Relaxed crystal structures

Li2Tl2SiS4 (C222), relaxed in r2SCAN:
{"group": "C222", "cell": {"a": 5.593, "b": 12.928, "c": 5.587}, "sites": [["Si", "2a", 0, 0, 0], ["Li", "2d", 0, 0, 0.5], ["Li", "2c", 0.5, 0, 0.5], ["Tl", "4k", 0.25, 0.25, 0.7662], ["S", "8l", 0.2183, 0.0977, 0.219]]}

Na2BeSiSe4 (I-42m), relaxed in r2SCAN:
{"group": "I-42m", "cell": {"a": 7.538, "c": 6.043}, "sites": [["Si", "2a", 0, 0, 0], ["Be", "2b", 0, 0, 0.5], ["Na", "4c", 0, 0.5, 0], ["Se", "8i", 0.1611, 0.1611, 0.2499]]}

Li2BeSiTe4 (I-4), relaxed in r2SCAN:
{"group": "I-4", "cell": {"a": 6.312, "c": 11.07}, "sites": [["Li", "2a", 0, 0, 0], ["Si", "2b", 0, 0, 0.5], ["Li", "2c", 0, 0.5, 0.25], ["Be", "2d", 0, 0.5, 0.75], ["Te", "8g", 0.2872, 0.2486, 0.1303]]}

Li2Be2SiTe5 (C2), relaxed in r2SCAN:
{"group": "I2", "cell": {"a": 9.077, "b": 6.037, "c": 9.651, "beta": 93.92}, "sites": [["Si", "2a", 0, 0, 0], ["Be", "4c", 0.1979, 0.0102, 0.3955], ["Li", "4c", 0.4067, 0.0272, 0.8068], ["Te", "4c", 0.113, 0.2501, 0.1946], ["Te", "4c", 0.2963, 0.259, 0.5797], ["Te", "2b", 0.5, 0.3221, 0]]}

Li2Be2SiTe5 (P1), relaxed in r2SCAN:
{"group": "P1", "cell": {"a": 7.152, "b": 7.379, "c": 6.012, "alpha": 65.98, "beta": 65.21, "gamma": 81.54}, "sites": [["Si", "1a", 0, 0, 0], ["Be", "1a", 0.5951, 0.8063, 0.7722], ["Be", "1a", 0.2022, 0.6134, 0.6082], ["Li", "1a", 0.3917, 0.2122, 0.1808], ["Li", "1a", 0.8048, 0.4115, 0.3982], ["Te", "1a", 0.3026, 0.8815, 0.1416], ["Te", "1a", 0.8943, 0.7223, 0.9152], ["Te", "1a", 0.7044, 0.0919, 0.3479], ["Te", "1a", 0.4877, 0.5334, 0.7343], ["Te", "1a", 0.1085, 0.3121, 0.5835]]}

Li2Zn2SiTe5 (C2), relaxed in r2SCAN:
{"group": "I2", "cell": {"a": 9.436, "b": 6.218, "c": 9.964, "beta": 93.52}, "sites": [["Si", "2a", 0, 0, 0], ["Zn", "4c", 0.1997, -0.002, 0.3992], ["Li", "4c", 0.3989, 0.0259, 0.7986], ["Te", "4c", 0.0966, 0.2426, 0.1918], ["Te", "4c", 0.3032, 0.2747, 0.5837], ["Te", "2b", 0.5, 0.2794, 0]]}

Be3SiAs2Se2 (P-4m2), relaxed in r2SCAN:
{"group": "P-4m2", "cell": {"a": 3.72, "c": 10.459}, "sites": [["Si", "1a", 0, 0, 0], ["As", "2g", 0, 0.5, 0.1382], ["Be", "2f", 0.5, 0.5, 0.2562], ["Se", "2g", 0, 0.5, 0.6215], ["Be", "1d", 0, 0, 0.5]]}

Li2Be2SiTe5 (Imm2), relaxed in r2SCAN:
{"group": "Imm2", "cell": {"a": 4.085, "b": 20.602, "c": 6.259}, "sites": [["Si", "2a", 0, 0, 0], ["Li", "4d", 0, 0.3883, 1.0083], ["Be", "4d", 0, 0.2061, 1.0141], ["Te", "2b", 0, 0.5, 0.7608], ["Te", "4d", 0, 0.1035, 0.7937], ["Te", "4d", 0, 0.2881, 0.73]]}

Li2BeSiTe4 (Pc), relaxed in r2SCAN:
{"group": "Pn", "cell": {"a": 8.861, "b": 7.179, "c": 6.965, "beta": 89.82}, "sites": [["Si", "2a", 0.126, 0.8197, 0], ["Be", "2a", 0.3733, 0.3166, 0.0005], ["Li", "2a", 0.6212, 0.8425, -0.0039], ["Li", "2a", 0.8806, 0.3306, -0.003], ["Te", "2a", 0.1096, 0.7976, 0.3635], ["Te", "2a", 0.3892, 0.3132, 0.3556], ["Te", "2a", 0.6456, 0.8446, 0.3926], ["Te", "2a", 0.8585, 0.3559, 0.3908]]}
